Relaxed structures: P42/mnm SnO2(110) on Pmn21 AgCd2GaS4(100)

2 cells of SnO2(110) on 1 of AgCd2GaS4(100), with [001] along [001]; the film is strained by +3.1% and +2.7% in the plane and −1.0% along its normal. The learned potential PET-MAD placed the film on the substrate, for up to three pairs of terminations. DFT then relaxed up to 6 Å on each side of the interface, with the rest of the substrate held and the rest of the film rigid, and the same atoms of each slab alone.

The strained slab of P42/mnm SnO2(110) alone (48 O and 24 Sn atoms), relaxed in r2SCAN+rVV10:
72
Lattice="6.6091 0 0 0 6.9023 0 0 0 33.6" pbc="T T F"
O 2.706 3.811 7.193
O 6.01 3.811 7.193
O 1.054 1.629 8.344
O 4.358 1.628 8.344
Sn 1.053 3.811 8.326
Sn 4.358 3.811 8.326
O 1.053 5.993 8.344
O 4.358 5.994 8.344
Sn 2.705 0.359 8.571
Sn 6.011 0.36 8.572
O 2.706 3.811 9.757
O 6.011 3.812 9.757
O 2.706 0.36 10.558
O 6.011 0.36 10.558
O 1.054 2.462 11.826
O 4.359 2.462 11.826
Sn 2.706 3.812 11.782
Sn 6.011 3.812 11.782
O 1.054 5.163 11.826
O 4.359 5.163 11.827
Sn 1.054 0.361 11.859
Sn 4.359 0.361 11.859
O 2.707 0.363 13.09
O 6.011 0.363 13.09
O 2.707 3.812 13.857
O 6.011 3.812 13.857
Sn 2.707 0.362 15.137
Sn 6.011 0.362 15.137
O 1.054 1.69 15.138
O 4.359 1.69 15.138
Sn 1.054 3.813 15.137
Sn 4.359 3.813 15.137
O 1.054 5.937 15.136
O 4.358 5.937 15.136
O 2.707 3.814 16.417
O 6.011 3.814 16.417
O 2.707 0.361 17.184
O 6.011 0.361 17.184
Sn 1.054 0.362 18.464
Sn 4.359 0.362 18.464
O 1.054 2.486 18.463
O 4.358 2.486 18.463
Sn 2.707 3.814 18.464
Sn 6.011 3.814 18.464
O 1.054 5.141 18.465
O 4.359 5.141 18.465
O 2.707 0.363 19.744
O 6.011 0.363 19.744
O 2.707 3.812 20.512
O 6.011 3.812 20.512
Sn 1.054 3.811 21.743
Sn 4.359 3.811 21.743
Sn 2.707 0.36 21.818
Sn 6.012 0.36 21.818
O 1.055 1.707 21.777
O 4.36 1.707 21.777
O 1.055 5.915 21.773
O 4.359 5.915 21.773
O 2.707 3.811 23.041
O 6.011 3.811 23.041
O 2.708 0.359 23.851
O 6.012 0.359 23.851
Sn 2.704 3.809 25.036
Sn 6.008 3.809 25.036
Sn 1.052 0.358 25.276
Sn 4.357 0.358 25.276
O 1.053 2.541 25.272
O 4.357 2.541 25.272
O 1.052 5.075 25.274
O 4.356 5.075 25.274
O 2.704 0.362 26.411
O 6.008 0.362 26.411

The interface (6 Ag, 12 Cd, 6 Ga, 48 O, 24 S and 24 Sn atoms), relaxed in r2SCAN+rVV10:
120
Lattice="6.6091 0 0 0 6.9023 0 0 0 56" pbc="T T F"
S 2.26 1.436 6.523
S 5.91 5.937 6.619
Ga 0.283 0.88 7.25
Ag 3.529 6.31 7.232
Cd 3.299 2.227 8.675
S 5.863 2.232 8.702
Cd 0.031 4.655 8.652
S 2.572 4.667 8.906
S 2.583 0.946 10.772
S 5.599 5.622 10.775
Ga 3.32 5.684 10.799
Ag 0.047 1.029 10.864
S 2.567 4.667 12.69
Cd 3.335 2.244 12.806
Cd 0.03 4.659 12.85
S 5.872 2.236 12.965
Ga 0.011 1.214 14.862
S 2.287 1.226 14.862
Ag 3.312 5.79 14.862
S 5.847 5.974 14.862
S 5.872 2.236 16.758
Cd 3.335 2.244 16.918
Cd 0.03 4.659 16.873
S 2.567 4.667 17.033
S 2.542 0.928 18.929
Ag 0.008 1.112 18.929
Ga 3.316 5.688 18.929
S 5.591 5.676 18.929
S 2.567 4.667 20.825
Cd 3.335 2.244 20.941
Cd 0.03 4.659 20.985
S 5.872 2.236 21.101
Ga 0.011 1.214 22.997
S 2.287 1.226 22.997
Ag 3.312 5.79 22.997
S 5.847 5.974 22.997
S 5.87 2.286 24.884
Cd 0.071 4.677 25.002
Cd 3.352 2.12 25.085
S 2.597 4.549 25.153
S 5.534 6.064 26.782
S 2.409 0.734 26.996
Ga 3.354 5.538 27.064
Ag 0.013 1.517 27.278
S 2.492 4.316 28.828
Cd 0.149 5.394 28.839
Cd 3.532 1.905 28.878
S 5.806 3.039 29.073
O 6.132 0.055 30.299
O 2.843 0.286 30.297
Sn 1.162 0.206 31.548
O 1.063 4.946 31.529
Sn 4.451 0.122 31.57
O 1.186 2.312 31.567
O 4.314 2.276 31.619
Sn 6.043 3.497 31.553
Sn 2.747 3.72 31.612
O 4.445 4.919 31.565
O 2.773 0.061 32.867
O 6.091 0.243 32.856
O 6.067 3.582 33.597
O 2.754 3.667 33.631
Sn 2.763 0.148 34.894
Sn 6.07 0.175 34.891
O 1.124 1.501 34.898
O 4.404 1.5 34.898
Sn 1.105 3.615 34.9
Sn 4.416 3.613 34.895
O 1.096 5.728 34.906
O 4.432 5.727 34.897
O 2.762 3.613 36.167
O 6.067 3.613 36.167
O 2.762 0.16 36.934
O 6.066 0.16 36.934
Sn 1.11 0.161 38.214
Sn 4.414 0.161 38.214
O 1.109 2.285 38.212
O 4.414 2.285 38.212
Sn 2.762 3.613 38.214
Sn 6.066 3.613 38.214
O 1.11 4.94 38.215
O 4.414 4.94 38.215
O 2.762 0.162 39.494
O 6.067 0.162 39.494
O 2.762 3.611 40.261
O 6.066 3.611 40.261
Sn 2.762 0.162 41.541
Sn 6.066 0.162 41.541
O 1.11 1.489 41.542
O 4.414 1.489 41.542
Sn 1.11 3.612 41.541
Sn 4.414 3.612 41.541
O 1.109 5.736 41.539
O 4.414 5.736 41.539
O 2.762 3.613 42.821
O 6.067 3.613 42.821
O 2.762 0.16 43.588
O 6.066 0.16 43.588
Sn 1.11 0.159 44.82
Sn 4.414 0.159 44.82
O 1.11 2.263 44.85
O 4.415 2.263 44.85
Sn 2.762 3.61 44.895
Sn 6.067 3.61 44.895
O 1.11 4.958 44.854
O 4.415 4.958 44.854
O 2.762 0.159 46.118
O 6.067 0.159 46.118
O 2.763 3.609 46.928
O 6.067 3.609 46.928
Sn 2.759 0.157 48.113
Sn 6.064 0.157 48.113
O 1.108 5.792 48.349
O 4.413 5.792 48.349
O 1.107 1.423 48.351
O 4.412 1.423 48.351
Sn 1.107 3.608 48.353
Sn 4.412 3.608 48.353
O 2.759 3.612 49.488
O 6.063 3.612 49.488
